Relaxed structures: Fd-3m YIr2(100) on P63/mmc Mg(10-10)

3 cells of YIr2(100) on 5 of Mg(10-10), with [011] along [0001]; the film is strained by −1.4% and −1.4% in the plane and +1.8% along its normal. The learned potential PET-MAD placed the film on the substrate, for up to three pairs of terminations. DFT then relaxed up to 6 Å on each side of the interface, with the rest of the substrate held and the rest of the film rigid, and the same atoms of each slab alone.

The interface (42 Ir, 50 Mg and 21 Y atoms), relaxed in r2SCAN+rVV10:
113
Lattice="0 5.2365 0 -15.7088 0 0 0 0 40.32" pbc="T T F"
Mg -12.571 3.925 7.408
Mg -9.429 3.925 7.408
Mg -6.287 3.925 7.408
Mg -3.146 3.925 7.408
Mg -0.004 3.925 7.408
Mg -14.142 1.307 8.171
Mg -11 1.307 8.171
Mg -7.858 1.307 8.171
Mg -4.717 1.307 8.171
Mg -1.575 1.307 8.171
Mg -14.141 3.926 10.098
Mg -10.999 3.926 10.098
Mg -7.857 3.926 10.098
Mg -4.716 3.926 10.098
Mg -1.574 3.926 10.098
Mg -12.569 1.31 10.95
Mg -9.427 1.31 10.95
Mg -6.285 1.31 10.95
Mg -3.144 1.31 10.95
Mg -0.002 1.31 10.95
Mg -12.567 3.927 12.804
Mg -9.425 3.927 12.804
Mg -6.284 3.927 12.804
Mg -3.142 3.927 12.804
Mg 0 3.927 12.804
Mg -14.138 1.309 13.711
Mg -10.996 1.309 13.711
Mg -7.854 1.309 13.711
Mg -4.713 1.309 13.711
Mg -1.571 1.309 13.711
Mg -1.57 3.804 15.405
Mg -11.009 4.059 15.54
Mg -7.919 4.051 15.502
Mg -14.147 3.821 15.641
Mg -4.739 3.843 15.658
Mg -3.023 1.188 16.328
Mg -0.073 1.074 16.377
Mg -6.286 1.212 16.544
Mg -12.568 1.311 16.582
Mg -9.408 1.703 16.631
Mg -6.918 3.647 18.306
Mg -12.313 3.955 18.329
Mg -1.539 3.997 18.308
Mg -9.561 4.595 18.39
Mg -14.736 2.507 18.622
Mg -4.238 2.516 18.612
Mg -4.344 5.12 18.614
Mg -6.925 1.089 19.912
Mg -12.105 1.28 19.909
Mg -1.683 1.287 19.927
Ir -10.807 3.837 20.623
Ir -8.289 3.812 20.623
Ir -5.581 3.788 20.623
Ir -2.994 3.832 20.609
Ir -13.509 3.771 20.672
Ir -0.301 3.763 20.653
Y -14.755 1.151 21.631
Y -9.528 1.192 21.589
Y -4.298 1.186 21.642
Ir -12.13 2.495 22.495
Ir -6.928 2.471 22.458
Ir -1.673 2.507 22.509
Ir -12.137 5.118 22.478
Ir -6.931 5.089 22.5
Ir -1.663 5.127 22.466
Y -14.763 3.793 23.53
Y -9.532 3.799 23.512
Y -4.295 3.8 23.505
Ir -13.451 1.186 24.419
Ir -10.836 1.175 24.424
Ir -8.224 1.181 24.413
Ir -5.607 1.189 24.416
Ir -2.986 1.169 24.423
Ir -0.365 1.181 24.415
Y -12.143 3.8 25.387
Y -6.912 3.795 25.381
Y -1.68 3.801 25.382
Ir -14.766 2.488 26.331
Ir -9.53 2.488 26.331
Ir -4.293 2.488 26.331
Ir -14.766 5.107 26.33
Ir -9.53 5.107 26.33
Ir -4.293 5.107 26.33
Y -12.147 1.179 27.288
Y -6.911 1.179 27.288
Y -1.675 1.179 27.288
Ir -13.45 3.799 28.256
Ir -10.845 3.797 28.259
Ir -8.214 3.799 28.256
Ir -5.608 3.797 28.259
Ir -2.978 3.799 28.256
Ir -0.372 3.797 28.259
Y -14.765 1.178 29.155
Y -9.528 1.178 29.155
Y -4.292 1.178 29.155
Ir -12.143 2.474 30.19
Ir -6.907 2.474 30.19
Ir -1.671 2.474 30.19
Ir -12.146 5.105 30.203
Ir -6.91 5.105 30.203
Ir -1.674 5.105 30.203
Y -14.764 3.795 30.978
Y -9.527 3.795 30.978
Y -4.291 3.795 30.978
Ir -13.531 1.178 32.065
Ir -10.761 1.178 32.061
Ir -8.295 1.178 32.065
Ir -5.525 1.178 32.061
Ir -3.059 1.178 32.065
Ir -0.289 1.178 32.061
Y -12.15 3.79 32.924
Y -6.914 3.79 32.924
Y -1.678 3.79 32.924

The strained slab of Fd-3m YIr2(100) alone (42 Ir and 21 Y atoms), relaxed in r2SCAN+rVV10:
63
Lattice="0 5.2365 0 -15.7088 0 0 0 0 25.6" pbc="T T F"
Ir -13.49 3.798 6.731
Ir -10.812 3.798 6.725
Ir -8.253 3.798 6.733
Ir -5.575 3.798 6.725
Ir -3.017 3.798 6.733
Ir -0.34 3.798 6.727
Y -14.77 1.18 7.313
Y -9.536 1.18 7.314
Y -4.3 1.18 7.312
Ir -12.153 2.474 8.526
Ir -6.917 2.474 8.526
Ir -1.681 2.474 8.526
Ir -12.153 5.122 8.526
Ir -6.917 5.123 8.526
Ir -1.68 5.123 8.525
Y -14.773 3.799 9.371
Y -9.536 3.799 9.372
Y -4.3 3.799 9.37
Ir -13.504 1.181 10.354
Ir -10.803 1.181 10.354
Ir -8.267 1.181 10.355
Ir -5.567 1.181 10.355
Ir -3.03 1.181 10.356
Ir -0.332 1.181 10.357
Y -12.154 3.799 11.317
Y -6.917 3.799 11.317
Y -1.681 3.799 11.316
Ir -14.772 2.489 12.304
Ir -9.536 2.489 12.304
Ir -4.3 2.489 12.304
Ir -14.772 5.108 12.303
Ir -9.536 5.108 12.303
Ir -4.3 5.108 12.303
Y -12.153 1.181 13.261
Y -6.917 1.181 13.261
Y -1.681 1.181 13.261
Ir -13.457 3.801 14.23
Ir -10.851 3.798 14.232
Ir -8.22 3.801 14.23
Ir -5.614 3.798 14.232
Ir -2.984 3.801 14.23
Ir -0.378 3.798 14.232
Y -14.771 1.179 15.129
Y -9.535 1.179 15.129
Y -4.298 1.179 15.129
Ir -12.15 2.476 16.164
Ir -6.913 2.476 16.164
Ir -1.677 2.476 16.164
Ir -12.153 5.106 16.176
Ir -6.916 5.106 16.176
Ir -1.68 5.106 16.176
Y -14.77 3.796 16.951
Y -9.534 3.796 16.951
Y -4.297 3.796 16.951
Ir -13.537 1.179 18.039
Ir -10.767 1.18 18.035
Ir -8.301 1.179 18.039
Ir -5.531 1.18 18.035
Ir -3.065 1.179 18.039
Ir -0.295 1.18 18.035
Y -12.156 3.792 18.898
Y -6.92 3.792 18.898
Y -1.684 3.792 18.898

The interface (42 Ir, 50 Mg and 21 Y atoms), relaxed in r2SCAN+rVV10:
113
Lattice="0 5.2365 0 -15.7088 0 0 0 0 40.32" pbc="T T F"
Mg -12.571 3.925 7.229
Mg -9.429 3.925 7.229
Mg -6.287 3.925 7.229
Mg -3.146 3.925 7.229
Mg -0.004 3.925 7.229
Mg -14.142 1.307 7.992
Mg -11 1.307 7.992
Mg -7.858 1.307 7.992
Mg -4.717 1.307 7.992
Mg -1.575 1.307 7.992
Mg -14.141 3.926 9.919
Mg -10.999 3.926 9.919
Mg -7.857 3.926 9.919
Mg -4.716 3.926 9.919
Mg -1.574 3.926 9.919
Mg -12.569 1.31 10.771
Mg -9.427 1.31 10.771
Mg -6.285 1.31 10.771
Mg -3.144 1.31 10.771
Mg -0.002 1.31 10.771
Mg -12.567 3.927 12.625
Mg -9.425 3.927 12.625
Mg -6.284 3.927 12.625
Mg -3.142 3.927 12.625
Mg 0 3.927 12.625
Mg -14.138 1.309 13.532
Mg -10.996 1.309 13.532
Mg -7.854 1.309 13.532
Mg -4.713 1.309 13.532
Mg -1.571 1.309 13.532
Mg -7.84 3.946 15.319
Mg -1.583 3.945 15.321
Mg -4.711 3.991 15.307
Mg -14.109 3.85 15.397
Mg -11.022 3.853 15.398
Mg -9.411 1.292 16.344
Mg -0.018 1.289 16.343
Mg -6.283 1.408 16.391
Mg -3.145 1.409 16.392
Mg -12.57 1.093 16.484
Mg -9.306 3.912 17.945
Mg -0.102 3.907 17.945
Mg -6.182 4.076 18.018
Mg -3.232 4.079 18.019
Mg -12.551 3.449 18.421
Mg -7.552 1.865 19.427
Mg -1.867 1.865 19.426
Mg -14.747 0.762 19.732
Mg -10.382 0.76 19.731
Mg -4.71 0.749 19.751
Ir -4.709 3.359 20.181
Ir -15.06 3.341 20.321
Ir -10.071 3.341 20.317
Y -7.393 4.434 21.12
Y -2.029 4.433 21.122
Y -12.566 4.311 21.353
Ir -8.678 1.81 21.997
Ir -6.011 1.827 21.978
Ir -3.416 1.829 21.983
Ir -0.748 1.806 21.996
Ir -13.91 1.768 22.174
Ir -11.225 1.767 22.169
Y -4.713 4.455 22.966
Y -15.205 4.444 23.088
Y -9.928 4.445 23.086
Ir -7.308 0.466 23.93
Ir -2.119 0.465 23.93
Ir -7.338 3.063 23.895
Ir -2.084 3.062 23.896
Ir -12.566 0.432 24.024
Ir -12.564 3.027 24.032
Y -4.713 1.774 24.9
Y -15.205 1.761 24.963
Y -9.927 1.763 24.962
Ir -3.412 4.348 25.829
Ir -6.012 4.35 25.834
Ir -13.883 4.351 25.892
Ir -11.249 4.355 25.899
Ir -8.631 4.351 25.852
Ir -0.792 4.351 25.858
Y -12.562 1.731 26.826
Y -7.326 1.731 26.826
Y -2.09 1.731 26.826
Ir -15.18 0.422 27.782
Ir -9.944 0.422 27.782
Ir -4.708 0.422 27.782
Ir -15.18 3.041 27.782
Ir -9.944 3.041 27.782
Ir -4.708 3.041 27.782
Y -12.593 4.351 28.737
Y -7.356 4.351 28.737
Y -2.12 4.351 28.737
Ir -13.88 1.735 29.715
Ir -11.236 1.731 29.738
Ir -8.644 1.735 29.715
Ir -6 1.731 29.738
Ir -3.408 1.735 29.715
Ir -0.764 1.731 29.738
Y -15.277 4.35 30.63
Y -10.041 4.35 30.63
Y -4.805 4.35 30.63
Ir -12.618 0.393 31.561
Ir -7.382 0.393 31.561
Ir -2.146 0.393 31.561
Ir -12.617 3.062 31.57
Ir -7.381 3.062 31.57
Ir -2.145 3.062 31.57
Y -15.304 1.729 32.607
Y -10.068 1.729 32.607
Y -4.832 1.729 32.607
Ir -14.195 4.342 33.148
Ir -8.959 4.342 33.148
Ir -3.723 4.342 33.148

The strained slab of Fd-3m YIr2(100) alone (42 Ir and 21 Y atoms), relaxed in r2SCAN+rVV10:
63
Lattice="0 5.2365 0 -15.7088 0 0 0 0 25.92" pbc="T T F"
Ir -15.183 3.355 6.668
Ir -9.947 3.356 6.668
Ir -4.711 3.355 6.668
Y -12.568 4.513 7.171
Y -7.332 4.513 7.171
Y -2.095 4.514 7.171
Ir -13.902 1.797 8.249
Ir -11.232 1.796 8.248
Ir -8.666 1.796 8.249
Ir -5.995 1.796 8.248
Ir -3.43 1.797 8.249
Ir -0.759 1.796 8.248
Y -15.186 4.467 9.145
Y -9.95 4.467 9.145
Y -4.714 4.467 9.145
Ir -12.569 0.414 10.06
Ir -7.333 0.414 10.06
Ir -2.096 0.414 10.06
Ir -12.567 3.083 10.063
Ir -7.33 3.083 10.062
Ir -2.094 3.083 10.063
Y -15.185 1.78 11.048
Y -9.949 1.78 11.048
Y -4.713 1.78 11.048
Ir -13.881 4.363 12.009
Ir -11.261 4.363 12.019
Ir -8.645 4.363 12.009
Ir -6.024 4.362 12.019
Ir -3.408 4.363 12.009
Ir -0.788 4.362 12.019
Y -12.563 1.744 12.962
Y -7.327 1.744 12.962
Y -2.091 1.744 12.962
Ir -15.182 0.435 13.918
Ir -9.945 0.435 13.918
Ir -4.709 0.435 13.918
Ir -15.182 3.054 13.917
Ir -9.945 3.054 13.917
Ir -4.709 3.054 13.917
Y -12.594 4.364 14.873
Y -7.358 4.364 14.873
Y -2.122 4.364 14.873
Ir -13.882 1.748 15.851
Ir -11.238 1.744 15.874
Ir -8.646 1.748 15.851
Ir -6.002 1.744 15.874
Ir -3.409 1.748 15.851
Ir -0.765 1.744 15.874
Y -15.278 4.363 16.766
Y -10.042 4.363 16.766
Y -4.806 4.363 16.766
Ir -12.62 0.406 17.697
Ir -7.384 0.406 17.697
Ir -2.147 0.406 17.697
Ir -12.619 3.075 17.705
Ir -7.383 3.075 17.705
Ir -2.146 3.075 17.705
Y -15.306 1.742 18.743
Y -10.069 1.742 18.743
Y -4.833 1.742 18.743
Ir -14.197 4.355 19.284
Ir -8.961 4.355 19.284
Ir -3.724 4.355 19.284

The interface (42 Ir, 50 Mg and 21 Y atoms), relaxed in r2SCAN+rVV10:
113
Lattice="0 5.2365 0 -15.7088 0 0 0 0 40.32" pbc="T T F"
Mg -12.571 3.925 7.219
Mg -9.429 3.925 7.219
Mg -6.287 3.925 7.219
Mg -3.146 3.925 7.219
Mg -0.004 3.925 7.219
Mg -14.142 1.307 7.983
Mg -11 1.307 7.983
Mg -7.858 1.307 7.983
Mg -4.717 1.307 7.983
Mg -1.575 1.307 7.983
Mg -14.141 3.926 9.91
Mg -10.999 3.926 9.91
Mg -7.857 3.926 9.91
Mg -4.716 3.926 9.91
Mg -1.574 3.926 9.91
Mg -12.569 1.31 10.762
Mg -9.427 1.31 10.762
Mg -6.285 1.31 10.762
Mg -3.144 1.31 10.762
Mg -0.002 1.31 10.762
Mg -12.567 3.927 12.616
Mg -9.425 3.927 12.616
Mg -6.284 3.927 12.616
Mg -3.142 3.927 12.616
Mg 0 3.927 12.616
Mg -14.138 1.309 13.523
Mg -10.996 1.309 13.523
Mg -7.854 1.309 13.523
Mg -4.713 1.309 13.523
Mg -1.571 1.309 13.523
Mg -14.136 3.928 15.305
Mg -10.973 3.928 15.342
Mg -7.874 3.928 15.339
Mg -4.689 3.928 15.345
Mg -1.602 3.928 15.342
Mg -15.692 1.31 16.319
Mg -12.578 1.31 16.327
Mg -6.29 1.31 16.343
Mg -9.431 1.31 16.398
Mg -3.137 1.309 16.416
Mg -6.279 3.928 17.912
Mg -0.003 3.929 17.948
Mg -12.581 3.929 17.985
Mg -9.416 3.928 18.246
Mg -3.149 3.928 18.33
Mg -11.099 1.31 19.244
Mg -1.454 1.31 19.235
Mg -4.616 1.309 19.328
Mg -14.116 1.311 19.39
Mg -8.005 1.31 19.372
Y -11.469 3.928 21.036
Y -6.2 3.927 21.039
Y -0.884 3.928 21.035
Ir -15.296 1.312 21.818
Ir -12.787 1.313 21.789
Ir -10.028 1.312 21.77
Ir -2.348 1.313 21.793
Ir -7.562 1.313 21.943
Ir -4.808 1.312 21.934
Y -8.816 3.93 22.945
Y -3.557 3.931 22.936
Y -14.037 3.931 22.96
Ir -11.407 0.02 23.674
Ir -6.182 0.003 23.747
Ir -0.973 0.017 23.684
Ir -11.406 2.603 23.676
Ir -6.18 2.619 23.749
Ir -0.971 2.604 23.687
Y -14.041 1.313 24.758
Y -8.808 1.312 24.786
Y -3.564 1.312 24.79
Ir -15.359 3.932 25.634
Ir -12.722 3.931 25.632
Ir -10.121 3.931 25.643
Ir -7.483 3.931 25.679
Ir -4.887 3.932 25.682
Ir -2.25 3.931 25.652
Y -11.421 1.312 26.616
Y -6.185 1.312 26.616
Y -0.949 1.312 26.616
Ir -14.04 0.003 27.572
Ir -8.803 0.003 27.572
Ir -3.567 0.003 27.572
Ir -14.04 2.622 27.571
Ir -8.803 2.622 27.571
Ir -3.567 2.622 27.571
Y -11.417 3.929 28.552
Y -6.181 3.929 28.552
Y -0.945 3.929 28.552
Ir -15.319 1.311 29.51
Ir -12.754 1.313 29.503
Ir -10.083 1.311 29.51
Ir -7.517 1.313 29.503
Ir -4.847 1.311 29.51
Ir -2.281 1.313 29.503
Y -14.033 3.93 30.503
Y -8.797 3.93 30.503
Y -3.56 3.93 30.503
Ir -11.419 0.026 31.376
Ir -6.183 0.026 31.376
Ir -0.947 0.026 31.376
Ir -11.419 2.585 31.389
Ir -6.183 2.585 31.389
Ir -0.947 2.585 31.389
Y -14.03 1.313 32.569
Y -8.794 1.313 32.569
Y -3.558 1.313 32.569
Ir -15.31 3.929 33.157
Ir -12.762 3.927 33.174
Ir -10.074 3.929 33.157
Ir -7.526 3.927 33.174
Ir -4.838 3.929 33.157
Ir -2.289 3.927 33.174

The strained slab of Fd-3m YIr2(100) alone (42 Ir and 21 Y atoms), relaxed in r2SCAN+rVV10:
63
Lattice="0 5.2365 0 -15.7088 0 0 0 0 25.6" pbc="T T F"
Y -11.424 3.928 6.713
Y -6.188 3.928 6.713
Y -0.952 3.928 6.713
Ir -15.28 1.313 7.597
Ir -12.804 1.315 7.598
Ir -10.044 1.313 7.597
Ir -7.568 1.315 7.598
Ir -4.808 1.313 7.597
Ir -2.332 1.315 7.598
Y -14.042 3.932 8.661
Y -8.805 3.932 8.661
Y -3.569 3.932 8.661
Ir -11.424 0.006 9.421
Ir -6.188 0.006 9.421
Ir -0.952 0.006 9.421
Ir -11.424 2.617 9.424
Ir -6.187 2.617 9.424
Ir -0.951 2.617 9.424
Y -14.042 1.314 10.471
Y -8.806 1.314 10.471
Y -3.57 1.314 10.471
Ir -15.358 3.933 11.379
Ir -12.725 3.932 11.38
Ir -10.122 3.933 11.379
Ir -7.488 3.932 11.38
Ir -4.886 3.933 11.379
Ir -2.252 3.932 11.38
Y -11.423 1.314 12.337
Y -6.187 1.314 12.337
Y -0.951 1.314 12.337
Ir -14.041 0.004 13.293
Ir -8.805 0.004 13.293
Ir -3.569 0.004 13.293
Ir -14.042 2.623 13.292
Ir -8.805 2.623 13.292
Ir -3.569 2.623 13.292
Y -11.419 3.931 14.273
Y -6.183 3.931 14.273
Y -0.947 3.931 14.273
Ir -15.321 1.313 15.231
Ir -12.755 1.315 15.224
Ir -10.085 1.313 15.231
Ir -7.519 1.315 15.224
Ir -4.849 1.313 15.231
Ir -2.283 1.315 15.224
Y -14.035 3.932 16.224
Y -8.799 3.932 16.224
Y -3.562 3.932 16.224
Ir -11.421 0.028 17.097
Ir -6.185 0.028 17.097
Ir -0.949 0.028 17.097
Ir -11.421 2.587 17.11
Ir -6.185 2.587 17.11
Ir -0.949 2.587 17.11
Y -14.032 1.315 18.29
Y -8.796 1.315 18.29
Y -3.559 1.315 18.29
Ir -15.312 3.931 18.878
Ir -12.764 3.929 18.895
Ir -10.076 3.931 18.878
Ir -7.527 3.929 18.895
Ir -4.839 3.931 18.878
Ir -2.291 3.929 18.895
